Relaxed structures from a DFT study of these cases:
- tetrakis(ethylmethylamido)hafnium adsorbed on amorphous WO3 with 4.1 OH per nm² (a model of tungsten's native oxide)
- the reaction O-H* + Hf(NEtMe)4 → O-Hf(NEtMe)3* + HNEtMe (Hf(NEtMe)4 = tetrakis(ethylmethylamido)hafnium) on amorphous WO3 with 4.1 OH per nm² (a model of tungsten's native oxide)
- the reaction Hf(NEtMe)4 → Hf(NEtMe)3* + NEtMe* (Hf(NEtMe)4 = tetrakis(ethylmethylamido)hafnium) on amorphous WO3 with 4.1 OH per nm² (a model of tungsten's native oxide)

They can include metastable forms and reference structures, such as a clean host or a free molecule. Learned potentials proposed many of the starting structures, and made any amorphous part.

A slab (C9H29HfN3O75W24), relaxed in r2SCAN+rVV10 with the first 41 atoms held:
141
Lattice="13 0 0 -6.5 11.2583 0 0 0 35" pbc="T T F"
O 9.265 6.312 6
O 4.03 7.802 6.834
O 5.082 1.396 6.901
O 6.802 7.093 6.996
W 8.525 6.497 7.505
O 9.619 2.319 7.848
W 5.19 7.299 7.954
O -4.59 11.031 8.09
O 8.461 4.839 8.161
O -3.351 7.589 8.39
W 5.209 1.922 8.495
O -0.436 8.037 8.541
O 4.078 3.421 8.591
O 6.772 2.964 8.651
O 0 2.267 8.779
O 4.562 5.848 8.786
O 1.914 5.646 9.039
W 8.707 3.062 9.056
O 5.324 8.605 9.173
O 6.236 0.538 9.312
O -2.498 9.728 9.434
O 3.776 1.086 9.534
O 7.17 6.813 9.628
W -1.751 8.041 9.59
W 3.144 4.679 9.686
W -3.952 10.958 9.659
O -5.116 9.355 10.006
O -2.032 6.262 10.066
O 8.383 1.628 10.191
O 9.856 3.882 10.182
O 2.038 3.284 10.321
W 0.402 2.379 10.408
O 1.269 0.734 10.642
O -0.513 4.042 10.75
W 6.707 8.163 10.662
W 7.045 0.512 11.014
O 11.819 1.503 11.228
O 2.555 7.682 11.188
O 1.342 10.29 11.179
O 3.686 5.254 11.291
O -0.996 8.367 11.286
O 5.686 9.849 11.317
W -1.936 4.921 11.463
O 5.264 7.304 11.642
O 5.373 0.177 11.736
O -3.504 10.403 11.777
O 9.219 5.736 12.015
O 7.731 7.866 12.199
W 5.122 11.241 12.229
O -1.012 6.115 12.449
W 3.577 7.037 12.366
O 7.229 1.674 12.504
O 3.246 1.699 12.624
O 3.471 10.949 12.709
O 10.62 3.747 12.756
W 3.882 0.156 12.943
O 0.641 2.836 12.854
W -0.743 8.145 13.169
W 8.746 6.774 13.375
O -2.721 7.686 13.418
O 0.992 8.667 13.381
O 2.376 5.999 13.474
O 3.57 8.444 13.587
O -1.39 9.689 13.645
O 6.131 11.186 13.689
O 4.652 5.85 14.123
O 7.232 5.867 14.058
O 5.308 0.921 14.217
W 6.795 1.914 14.32
O 8.605 2.863 14.336
O 7.931 -0.001 14.42
O 6.056 3.489 14.385
W 2.351 9.745 14.428
W 0.707 3.264 14.535
O -3.724 10.923 14.516
O 10.96 1.735 14.567
O 9.668 5.459 14.642
O 2.595 3.509 14.734
W 10.133 3.683 14.765
O -0.925 4.063 14.783
O -0.597 7.162 14.834
O 8.191 8.216 14.834
H -1.396 6.644 15.026
W 3.084 5.308 15.114
O 3.961 10.466 15.34
H 0.472 5.812 15.391
O 0.441 1.777 15.476
O 1.094 5.06 15.53
W 6.092 5.476 15.488
W 11.756 0.477 15.579
W -4.666 9.813 15.605
O 1.803 9.033 15.891
O 6.703 10.489 16.117
O 7.054 1.785 16.222
O 4.439 4.686 16.211
O 2.867 6.749 16.223
H 2.265 7.536 16.232
O 6.104 6.957 16.312
O 10.135 3.422 16.511
H 7.412 0.986 16.623
O 7.187 4.508 16.636
H 7.295 3.533 16.655
O -3.754 9.597 17.022
H -1.052 6.064 17.122
O 11.367 1.143 17.152
H -2.657 5.562 17.645
H 8.947 0.762 17.85
C -1.641 5.76 18.004
H 0.896 5.221 18.306
H 0.479 1.447 18.541
Hf 10.863 2.796 18.505
H -2.201 7.78 18.513
N -1.083 4.529 18.556
C 8.627 0.64 18.893
H 1.36 11.123 18.912
H 7.165 2.225 18.959
C -1.68 6.938 18.973
C 0.27 4.709 19.052
H -0.676 7.271 19.239
H 0.724 3.744 19.269
H 7.593 4.56 19.325
H 6.485 11.218 19.332
H 9.49 0.264 19.448
N 9.053 3.032 19.377
C 0.15 1.037 19.505
C 8.097 1.944 19.475
H 9.22 5.086 19.782
N 11.897 1.682 19.881
C 8.498 4.275 19.878
H -2.2 6.671 19.896
H 0.304 5.302 19.974
H 2.21 0.795 20.097
C 1.286 1.201 20.512
H 7.82 1.779 20.529
H 1.449 2.252 20.758
H 8.231 4.19 20.941
H 11.341 0.123 21.206
C 11.4 1.223 21.162
H 10.402 1.626 21.343
H 1.079 0.667 21.44
H 12.036 1.543 21.996

A slab (C12H38HfN4O75W24), relaxed in r2SCAN+rVV10 with the first 41 atoms held:
154
Lattice="13 0 0 -6.5 11.2583 0 0 0 35" pbc="T T F"
O 9.265 6.312 6
O 4.03 7.802 6.834
O 5.083 1.396 6.901
O 6.802 7.093 6.996
W 8.525 6.497 7.505
O 9.619 2.319 7.848
W 5.19 7.299 7.954
O -4.59 11.031 8.09
O 8.461 4.839 8.161
O -3.351 7.589 8.39
W 5.209 1.922 8.495
O -0.436 8.037 8.541
O 4.078 3.421 8.591
O 6.772 2.964 8.651
O 0 2.267 8.779
O 4.562 5.848 8.786
O 1.914 5.646 9.039
W 8.707 3.062 9.056
O 5.324 8.605 9.173
O 6.236 0.538 9.312
O -2.498 9.727 9.434
O 3.776 1.086 9.534
O 7.17 6.813 9.628
W -1.751 8.041 9.59
W 3.143 4.679 9.686
W -3.952 10.958 9.659
O -5.116 9.355 10.006
O -2.032 6.262 10.066
O 8.383 1.628 10.191
O 9.856 3.882 10.182
O 2.038 3.284 10.321
W 0.402 2.379 10.408
O 1.269 0.734 10.642
W 6.707 8.163 10.662
O -0.513 4.042 10.75
W 7.045 0.512 11.014
O 11.819 1.503 11.228
O 2.555 7.682 11.188
O 1.342 10.29 11.179
O 3.686 5.254 11.291
O -0.996 8.367 11.286
O 5.675 9.817 11.309
W -1.953 4.966 11.47
O 5.28 7.276 11.642
O -3.472 10.352 11.748
O 5.39 0.207 11.772
O 9.348 5.772 12.088
O 7.764 7.835 12.168
W 5.118 11.23 12.201
W 3.594 7.033 12.35
O -0.935 6.107 12.424
O 7.285 1.675 12.536
O 3.47 10.95 12.718
O 0.693 2.893 12.838
O 10.677 3.724 12.806
O 3.183 1.54 12.858
W -2.626 11.25 13.019
W -0.644 8.122 13.156
O -2.61 7.705 13.406
O 1.089 8.64 13.353
O 2.474 5.994 13.527
W 8.788 6.919 13.455
O 3.641 8.433 13.578
O -1.232 9.692 13.643
O 6.135 11.236 13.63
O 7.327 5.795 14.083
O 4.768 5.825 14.191
O 5.353 0.89 14.277
W 6.848 1.824 14.337
O 8.652 2.919 14.369
W 2.444 9.747 14.426
O 1.474 11.248 14.433
W 0.773 3.284 14.523
O 6.115 3.433 14.489
O -3.602 10.577 14.53
O 10.976 1.768 14.664
O 2.67 3.516 14.75
W 10.19 3.734 14.685
O 9.753 5.488 14.689
O -4.734 8.205 14.722
O -0.84 4.092 14.795
O -0.5 7.138 14.82
H -1.282 6.588 14.99
W 3.176 5.298 15.166
O 4.014 10.453 15.319
O 0.488 1.774 15.422
W 6.217 5.322 15.46
H 0.575 5.809 15.479
W 11.823 0.489 15.597
O 1.189 5.049 15.602
H 3.017 1.262 15.871
O 1.875 8.993 15.865
W -4.552 9.739 15.953
O 6.781 10.45 16.004
H 2.363 7.545 16.229
O 7.203 1.713 16.252
O 4.517 4.658 16.267
O 2.965 6.752 16.267
O 10.256 3.469 16.542
O 6.388 6.738 16.502
H 7.814 1.042 16.573
H 7.391 3.347 16.615
O 7.287 4.332 16.616
C 3.261 1.034 16.905
H 4.343 1.177 17.024
H 10.686 2.717 16.991
H -2.277 7.085 17.07
O 11.479 1.01 17.202
O -4.512 8.487 17.202
N -3.577 10.892 17.191
H 2.729 3.005 17.578
H 1.417 1.817 17.725
H -1.573 5.601 17.719
C 2.491 1.97 17.832
C -1.79 6.647 17.944
H -0.841 7.166 18.106
H 6.037 9.406 18.086
H -2.097 9.795 18.228
C -2.971 10.421 18.436
Hf 7.363 7.04 18.475
H 4.644 7.295 18.475
H 3.911 5.723 18.654
H 6.066 3.123 18.757
H 10.061 4.23 18.796
H 2.758 1.82 18.879
H 3.863 0.013 19.03
H 8.32 4.079 18.957
N 9.032 6.058 19.011
H -3.69 9.836 19.011
H -6.091 10.637 18.986
C 4.612 6.417 19.134
C 6.355 9.691 19.099
H 4.414 3.555 19.183
C -2.706 6.781 19.158
C 9.186 4.644 19.302
N 5.934 5.847 19.322
H -2.917 7.84 19.328
C 5.419 3.423 19.583
N 7.138 8.647 19.726
H 5.437 9.908 19.664
H -2.189 6.423 20.061
H 4.175 6.745 20.089
C 5.924 4.715 20.224
H 5.388 2.613 20.317
H 9.307 4.475 20.383
H 6.933 4.556 20.61
H 5.294 4.951 21.097
C 7.308 8.872 21.143
H -5.145 9.817 21.309
H -3.96 7.608 21.461
H 6.319 9.019 21.612
H 7.493 6.797 21.712
C 8.029 7.738 21.848
H 8.098 7.943 22.918

A slab (C12H38HfN4O75W24), relaxed in r2SCAN+rVV10 with the first 41 atoms held:
154
Lattice="13 0 0 -6.5 11.2583 0 0 0 35" pbc="T T F"
O 9.265 6.312 6
O 4.03 7.802 6.834
O 5.082 1.396 6.901
O 6.802 7.093 6.996
W 8.525 6.497 7.505
O 9.619 2.319 7.848
W 5.19 7.299 7.954
O -4.59 11.031 8.09
O 8.461 4.839 8.161
O -3.351 7.589 8.39
W 5.209 1.922 8.495
O -0.436 8.037 8.541
O 4.078 3.421 8.591
O 6.772 2.964 8.651
O 0 2.267 8.779
O 4.562 5.848 8.786
O 1.914 5.646 9.039
W 8.707 3.062 9.056
O 5.324 8.605 9.173
O 6.236 0.538 9.312
O -2.498 9.728 9.434
O 3.776 1.086 9.534
O 7.17 6.813 9.628
W -1.751 8.041 9.59
W 3.144 4.679 9.686
W -3.952 10.958 9.659
O -5.116 9.355 10.006
O -2.032 6.262 10.066
O 8.383 1.628 10.191
O 9.856 3.882 10.182
O 2.038 3.284 10.321
W 0.402 2.379 10.408
O 1.269 0.734 10.642
O -0.513 4.042 10.75
W 6.707 8.163 10.662
W 7.045 0.512 11.014
O 11.819 1.503 11.228
O 2.555 7.682 11.188
O 1.342 10.29 11.179
O 3.686 5.254 11.291
O -0.996 8.367 11.286
O 5.686 9.822 11.328
W -1.948 4.969 11.471
O 5.281 7.279 11.644
O -3.47 10.353 11.743
O 5.392 0.212 11.777
O 9.356 5.78 12.074
O 7.778 7.848 12.153
W 5.128 11.237 12.217
O -0.926 6.11 12.423
W 3.593 7.031 12.351
O 7.306 1.657 12.546
O 3.479 10.952 12.732
O 10.679 3.74 12.818
O 3.178 1.531 12.878
O 0.669 2.886 12.867
W -2.636 11.238 13.032
W -0.633 8.126 13.154
W 8.796 6.928 13.438
O -2.602 7.71 13.403
O 1.097 8.644 13.365
O 2.444 6.003 13.518
O 3.648 8.43 13.583
O -1.225 9.693 13.64
O 6.137 11.254 13.653
O 7.306 5.795 13.986
O 4.738 5.787 14.108
O 5.36 0.88 14.282
W 6.853 1.814 14.339
O 8.656 2.919 14.367
W 2.463 9.75 14.437
W 0.756 3.29 14.547
O 6.115 3.425 14.453
O -3.622 10.552 14.522
O 1.484 11.244 14.456
O 10.978 1.789 14.681
W 10.181 3.749 14.697
O 9.727 5.503 14.687
O 8.247 8.203 14.698
O 2.651 3.509 14.757
O -0.854 4.11 14.822
O -0.504 7.142 14.823
H -1.289 6.592 14.978
W 3.167 5.293 15.142
O 4.029 10.465 15.331
W 6.205 5.321 15.362
O 0.485 1.794 15.474
H 0.576 5.831 15.458
W 11.823 0.516 15.626
O 1.186 5.069 15.598
H 3.106 1.143 15.904
O 1.906 8.984 15.875
W -4.582 9.706 15.965
O 6.785 10.493 16.067
O 4.529 4.642 16.205
H 2.4 7.535 16.229
O 7.21 1.739 16.252
O 3.005 6.744 16.257
O 6.286 6.786 16.349
O 7.33 4.411 16.53
H 7.832 1.086 16.588
H 7.445 3.433 16.598
O 10.218 3.512 16.559
C 3.419 0.876 16.911
H 4.514 0.933 16.936
H 10.668 2.788 17.033
O 11.441 1.057 17.215
O -4.631 8.418 17.16
N -3.489 10.747 17.196
H 3.13 2.872 17.617
H -3.296 6.21 17.603
H 4.516 8.574 17.671
H 1.719 1.822 17.864
C 2.809 1.867 17.895
H -1.724 10.06 18.115
H 4.705 10.205 18.301
Hf 6.917 7.161 18.377
C -2.785 10.207 18.353
C 4.719 9.148 18.583
H 5.772 3.587 18.65
C -3.156 6.239 18.686
H -3.223 9.259 18.655
H 3.134 1.693 18.922
H 3.786 4.918 18.859
H 3.935 6.67 18.908
H -2.308 6.91 18.888
H -2.861 5.227 18.999
N 5.757 5.634 19.122
H 7.314 4.261 19.173
N 5.989 8.755 19.17
H -2.843 10.91 19.188
C 4.326 5.748 19.339
N 8.624 6.652 19.35
H 3.882 8.973 19.276
H -5.359 10.926 19.286
C 6.238 4.286 19.37
H 12.505 0.273 19.534
C -6.191 10.956 19.993
C 6.365 9.535 20.335
H 4.058 5.744 20.404
C 5.977 3.769 20.784
C 8.639 6.45 20.787
H 7.185 9.02 20.846
H 0.633 0.227 20.892
H 6.446 2.792 20.918
H 4.91 3.654 20.983
H 8.858 5.393 21.015
H 5.525 9.57 21.047
H 7.631 6.642 21.173
H -2.336 7.117 21.222
H -3.556 8.391 21.318
H 6.389 4.453 21.529
C -3.361 7.336 21.525
H -3.429 7.179 22.603

A slab (C12H38HfN4O75W24), relaxed in r2SCAN+rVV10 with the first 41 atoms held:
154
Lattice="13 0 0 -6.5 11.2583 0 0 0 35" pbc="T T F"
O 9.265 6.312 6
O 4.03 7.802 6.834
O 5.082 1.396 6.901
O 6.802 7.093 6.996
W 8.525 6.497 7.505
O 9.619 2.319 7.848
W 5.19 7.299 7.954
O -4.59 11.031 8.09
O 8.461 4.839 8.161
O -3.351 7.589 8.39
W 5.209 1.922 8.495
O -0.436 8.037 8.542
O 4.078 3.421 8.591
O 6.772 2.964 8.651
O 0 2.267 8.779
O 4.562 5.848 8.786
O 1.914 5.646 9.039
W 8.707 3.062 9.056
O 5.324 8.605 9.173
O 6.236 0.538 9.312
O -2.498 9.728 9.434
O 3.776 1.086 9.534
O 7.17 6.813 9.628
W -1.751 8.041 9.59
W 3.144 4.679 9.686
W -3.952 10.958 9.659
O -5.116 9.355 10.006
O -2.032 6.262 10.066
O 8.383 1.628 10.191
O 9.856 3.882 10.182
O 2.038 3.284 10.321
W 0.402 2.379 10.408
O 1.269 0.734 10.642
O -0.513 4.042 10.75
W 6.707 8.163 10.662
W 7.045 0.512 11.014
O 11.819 1.503 11.228
O 2.555 7.682 11.188
O 1.342 10.29 11.179
O 3.686 5.254 11.292
O -0.996 8.367 11.286
O 5.666 9.814 11.294
W -1.923 4.94 11.454
O 5.284 7.28 11.636
O 5.383 0.188 11.754
O -3.498 10.415 11.77
O 9.246 5.731 12.05
O 7.752 7.879 12.222
W 5.102 11.228 12.188
W 3.584 7.034 12.358
O 7.258 1.659 12.52
O -1.003 6.112 12.45
O 3.274 1.713 12.624
O 3.454 10.96 12.73
O 0.662 2.845 12.82
O 10.641 3.719 12.755
W 3.867 0.156 12.96
W -0.701 8.176 13.187
W 8.749 6.792 13.385
O 1.007 8.703 13.352
O 2.388 6.015 13.48
O -2.712 7.67 13.489
O 3.599 8.444 13.56
O -1.396 9.702 13.639
O 6.145 11.254 13.585
O 4.673 5.837 14.123
O 7.257 5.878 14.09
O 5.311 0.912 14.261
W 6.814 1.877 14.325
O 8.654 2.83 14.316
O 6.101 3.468 14.386
W 2.468 9.798 14.438
O 7.959 0.007 14.482
W 0.741 3.28 14.5
O -3.784 10.946 14.491
O 11.025 1.752 14.659
O 2.624 3.517 14.705
W 10.187 3.641 14.68
O 9.679 5.385 14.651
O -0.882 4.089 14.755
O -0.532 7.219 14.86
O 8.211 8.19 14.964
W 3.107 5.314 15.115
H -1.377 6.889 15.2
O 4.042 10.445 15.307
H 0.496 5.812 15.403
O 0.498 1.815 15.472
O 1.124 5.062 15.532
W 6.101 5.434 15.498
W 11.903 0.449 15.616
W -4.366 9.727 15.735
O 1.898 8.975 15.84
O 6.865 10.524 15.908
O 7.156 1.845 16.227
O 4.449 4.641 16.204
H 2.361 7.57 16.205
O 2.907 6.73 16.252
O -2.729 9.351 16.346
O 6.091 6.899 16.354
O 10.187 3.413 16.54
H 7.708 1.149 16.599
H 7.3 3.477 16.62
O 7.184 4.461 16.64
H 2.996 0.929 16.744
H -0.843 10.901 16.835
H 10.613 2.663 16.999
H -1.302 5.418 17.149
O 11.494 0.973 17.205
H 9.25 5.589 17.295
H 0.794 10.448 17.282
C -0.193 10.705 17.688
C 2.987 0.827 17.836
H -0.348 6.78 17.771
H 7.057 8.152 17.95
N -4.615 9.81 17.874
C -1.168 6.099 18
H 0.889 0.403 18.064
H 3.969 0.464 18.146
H 6.273 9.718 18.137
H 2.873 1.836 18.237
H 6.406 0.38 18.269
C 9.409 6.048 18.276
N -2.379 6.856 18.257
C -4.651 11.219 18.349
H 8.547 6.715 18.435
C 7.17 9.145 18.381
Hf -2.586 8.841 18.477
N -0.722 9.637 18.501
H 1.411 7.854 18.607
H 2.112 9.47 18.689
H -0.865 5.481 18.857
H 10.155 4.21 19.145
C 1.511 8.741 19.235
H 8.421 4.45 19.333
C 9.387 4.958 19.342
H -4.624 11.182 19.443
H 7.245 9.061 19.469
C 0.144 9.295 19.626
H 2.068 8.461 20.132
H -0.376 8.553 20.242
H 9.56 5.371 20.337
H 0.289 10.181 20.269
N -3.087 9.126 20.468
H -2.148 10.979 20.549
H 8.68 7.431 20.621
C -3.918 8.23 21.246
C -2.746 10.333 21.202
H -3.662 10.902 21.451
H -4.777 8.758 21.694
H -3.374 7.747 22.069
H -1.082 9.5 22.322
C -1.976 10.099 22.502
H -1.67 11.054 22.934
H -2.588 9.584 23.244

A slab (H6O75W24), relaxed in r2SCAN+rVV10 with the first 41 atoms held:
105
Lattice="13 0 0 -6.5 11.2583 0 0 0 35" pbc="T T F"
O 9.265 6.312 6
O 4.03 7.802 6.834
O 5.082 1.396 6.901
O 6.802 7.093 6.996
W 8.525 6.497 7.505
O 9.619 2.319 7.848
W 5.19 7.299 7.954
O -4.59 11.031 8.09
O 8.461 4.839 8.161
O -3.351 7.589 8.39
W 5.209 1.922 8.495
O -0.436 8.037 8.542
O 4.078 3.421 8.591
O 6.772 2.964 8.651
O 0 2.267 8.779
O 4.562 5.848 8.786
O 1.914 5.646 9.039
W 8.707 3.062 9.056
O 5.324 8.605 9.173
O 6.236 0.538 9.312
O -2.498 9.728 9.434
O 3.776 1.086 9.534
O 7.17 6.813 9.628
W -1.751 8.041 9.59
W 3.144 4.679 9.686
W -3.952 10.958 9.659
O -5.116 9.355 10.006
O -2.032 6.262 10.066
O 8.383 1.628 10.191
O 9.856 3.882 10.182
O 2.038 3.284 10.321
W 0.402 2.379 10.408
O 1.269 0.734 10.642
O -0.513 4.042 10.75
W 6.707 8.163 10.662
W 7.045 0.512 11.014
O 11.819 1.503 11.228
O 2.555 7.682 11.188
O 1.342 10.29 11.179
O 3.686 5.254 11.292
O -0.996 8.367 11.286
O 5.691 9.834 11.318
W -1.932 4.936 11.453
O 5.276 7.297 11.644
O 5.376 0.182 11.741
O -3.501 10.408 11.775
O 9.243 5.732 12.033
O 7.753 7.879 12.192
W 5.132 11.236 12.229
O -1.003 6.109 12.441
W 3.577 7.037 12.367
O 7.246 1.666 12.514
O 3.256 1.705 12.621
O 3.48 10.957 12.723
O 10.633 3.737 12.775
W 3.881 0.159 12.945
O 0.644 2.833 12.864
W -0.718 8.162 13.18
W 8.74 6.802 13.369
O -2.71 7.677 13.437
O 0.998 8.681 13.368
O 2.38 5.997 13.467
O 3.576 8.442 13.582
O -1.39 9.695 13.65
O 6.135 11.208 13.674
O 4.663 5.835 14.107
O 7.253 5.864 14.051
O 5.31 0.918 14.232
W 6.805 1.889 14.331
O 8.627 2.888 14.331
O 7.948 0.007 14.434
O 6.079 3.471 14.394
W 0.723 3.259 14.544
W 2.409 9.773 14.451
O -3.73 10.933 14.507
O 9.684 5.45 14.648
O 10.956 1.764 14.655
O 2.606 3.505 14.727
W 10.157 3.704 14.7
O -0.901 4.079 14.783
O -0.568 7.171 14.836
O 8.187 8.217 14.822
W 3.099 5.309 15.111
H -1.383 6.698 15.062
O 3.976 10.461 15.34
H 0.493 5.807 15.414
O 0.437 1.784 15.5
O 1.117 5.055 15.546
W 6.102 5.472 15.484
W -4.664 9.816 15.6
W 11.768 0.502 15.665
O 1.813 9.015 15.872
O 6.714 10.491 16.13
O 7.125 1.795 16.224
O 4.452 4.682 16.205
O 2.894 6.762 16.195
H 2.294 7.555 16.222
O 6.107 6.961 16.289
O 10.156 3.487 16.545
H 7.599 1.055 16.616
O 7.196 4.513 16.627
H 7.302 3.537 16.652
O -3.734 9.593 16.998
H 10.553 2.762 17.066
O 11.332 1.067 17.221
